Relaxed crystal structures

SrSc2Se4 (Pnma), relaxed in r2SCAN+rVV10:
{"group": "Pnma", "cell": {"a": 12.181, "b": 3.941, "c": 14.275}, "sites": [["Sr", "4c", 0.762, 0.25, 0.669], ["Sc", "4c", 0.418, 0.25, 0.0969], ["Sc", "4c", 0.4426, 0.25, 0.61], ["Se", "4c", 0.203, 0.25, 0.1594], ["Se", "4c", 0.1241, 0.25, 0.4713], ["Se", "4c", 0.5291, 0.25, 0.7846], ["Se", "4c", 0.4101, 0.25, 0.4254]]}

SrSe3 (P-421m), relaxed in r2SCAN+rVV10:
{"group": "P-42_1m", "cell": {"a": 7.145, "c": 4.016}, "sites": [["Sr", "2a", 0, 0, 0], ["Se", "2c", 0, 0.5, 0.1587], ["Se", "4e", 0.1972, 0.6972, 0.4877]]}

Sr3Se8 (P21/c), relaxed in r2SCAN+rVV10:
{"group": "P2_1/c", "cell": {"a": 4.089, "b": 6.971, "c": 20.781, "beta": 89.28}, "sites": [["Sr", "2a", 0, 0, 0], ["Sr", "4e", -0.0195, 0.4711, 0.1535], ["Se", "4e", 0.4803, 0.6231, 0.0413], ["Se", "4e", 0.1433, 0.9439, 0.1692], ["Se", "4e", 0.4654, 0.1487, 0.1002], ["Se", "4e", 0.4734, 0.7375, 0.2304]]}

SrSe2 (I4/mcm), relaxed in r2SCAN+rVV10:
{"group": "I4/mcm", "cell": {"a": 6.425, "c": 7.945}, "sites": [["Sr", "4a", 0, 0, 0.25], ["Se", "8h", 0.1321, 0.6321, 0]]}

SrSe3 (P4/n), relaxed in r2SCAN+rVV10:
{"group": "P4/n", "origin": 2, "cell": {"a": 14.367, "c": 3.984}, "sites": [["Sr", "2c", 0.25, 0.25, 1.0086], ["Sr", "2a", 0.25, 0.75, 0], ["Sr", "4d", 0, 0, 0], ["Se", "8g", 0.2532, 0.9953, 0.1515], ["Se", "8g", 0.3453, 0.0961, 0.4947], ["Se", "8g", 0.1523, 0.9025, 0.4928]]}

SrSe3 (P42/ncm), relaxed in r2SCAN+rVV10:
{"group": "P4_2/ncm", "origin": 2, "cell": {"a": 7.1, "c": 8.351}, "sites": [["Sr", "4a", 0.75, 0.25, 0], ["Se", "4e", 0.25, 0.25, 0.0945], ["Se", "8i", 0.454, 0.454, 0.2414]]}

SrSe3 (P-4), relaxed in r2SCAN+rVV10:
{"group": "P-4", "cell": {"a": 22.734, "c": 3.982}, "sites": [["Sr", "1a", 0, 0, 0], ["Sr", "1c", 0.5, 0.5, 0], ["Sr", "2g", 0, 0.5, 0.9949], ["Sr", "4h", 0.2008, 0.9012, -0.0115], ["Sr", "4h", 0.2989, 0.1001, 0.0131], ["Sr", "4h", 0.2004, 0.4016, 0.0037], ["Sr", "4h", 0.3997, 0.301, 0.0137], ["Se", "4h", 0.1474, 0.0481, 0.1546], ["Se", "4h", 0.2262, 0.0128, 0.4974], ["Se", "4h", 0.0715, 0.0895, 0.4972], ["Se", "4h", 0.3499, 0.9486, 0.1093], ["Se", "4h", 0.3873, 0.0249, 0.4679], ["Se", "4h", 0.3119, 0.8726, 0.4665], ["Se", "4h", 0.2461, 0.2526, 0.1708], ["Se", "4h", 0.2883, 0.328, 0.5107], ["Se", "4h", 0.211, 0.1737, 0.5113], ["Se", "4h", 0.4507, 0.1539, 0.1694], ["Se", "4h", 0.5257, 0.1115, 0.5113], ["Se", "4h", 0.3718, 0.1883, 0.5119], ["Se", "4h", 0.3515, 0.4534, 0.1417], ["Se", "4h", 0.4271, 0.4117, 0.4863], ["Se", "4h", 0.2727, 0.4901, 0.4835]]}

Sr5Se14 (P-4), relaxed in r2SCAN+rVV10:
{"group": "P-4", "cell": {"a": 15.705, "c": 4.076}, "sites": [["Sr", "1a", 0, 0, 0], ["Sr", "1c", 0.5, 0.5, 0], ["Sr", "4h", 0.3156, 0.9144, 0.0044], ["Sr", "4h", 0.3944, 0.2035, 0.9787], ["Se", "4h", 0.1895, 0.1125, 0.1512], ["Se", "4h", 0.3154, 0.0764, 0.4578], ["Se", "4h", 0.0707, 0.1487, 0.4799], ["Se", "4h", 0.2911, 0.4101, 0.857], ["Se", "4h", 0.3374, 0.5274, 0.527], ["Se", "4h", 0.2448, 0.2963, 0.5173], ["Se", "4h", 0.5224, 0.0742, 0.5436]]}

SrSe3 (Aea2), relaxed in r2SCAN+rVV10:
{"group": "Aea2", "cell": {"a": 7.121, "b": 8.466, "c": 7.515}, "sites": [["Sr", "4a", 0, 0, 0], ["Se", "4a", 0, 0, 0.5374], ["Se", "8b", 0.1526, 0.1772, 0.3408]]}

SrSe3 (Pca21), relaxed in r2SCAN+rVV10:
{"group": "Pca2_1", "cell": {"a": 7.329, "b": 16.782, "c": 7.383}, "sites": [["Sr", "4a", -0.0003, 0.1268, 0], ["Sr", "4a", 0.0058, 0.375, 0.5592], ["Se", "4a", 0.0528, 0.1206, 0.55], ["Se", "4a", 0.1451, 0.2224, 0.3439], ["Se", "4a", 0.8651, 0.042, 0.3579], ["Se", "4a", 0.0352, 0.3707, 0.0993], ["Se", "4a", 0.1617, 0.4666, 0.8993], ["Se", "4a", 0.8416, 0.2948, 0.9062]]}

SrSe3 (Pca21), relaxed in r2SCAN+rVV10:
{"group": "Pca2_1", "cell": {"a": 7.322, "b": 25.099, "c": 7.406}, "sites": [["Sr", "4a", -0.0005, 0.0847, 0], ["Sr", "4a", 0.009, 0.2508, 0.5574], ["Sr", "4a", 0.0039, 0.4165, 0.1096], ["Se", "4a", 0.0513, 0.0805, 0.5492], ["Se", "4a", 0.1464, 0.1482, 0.3436], ["Se", "4a", 0.8643, 0.0279, 0.3569], ["Se", "4a", 0.0386, 0.2476, 0.1014], ["Se", "4a", 0.1454, 0.3141, 0.8976], ["Se", "4a", 0.8428, 0.1974, 0.9094], ["Se", "4a", 0.036, 0.4137, 0.6493], ["Se", "4a", 0.1623, 0.4777, 0.4492], ["Se", "4a", 0.8445, 0.3621, 0.4576]]}
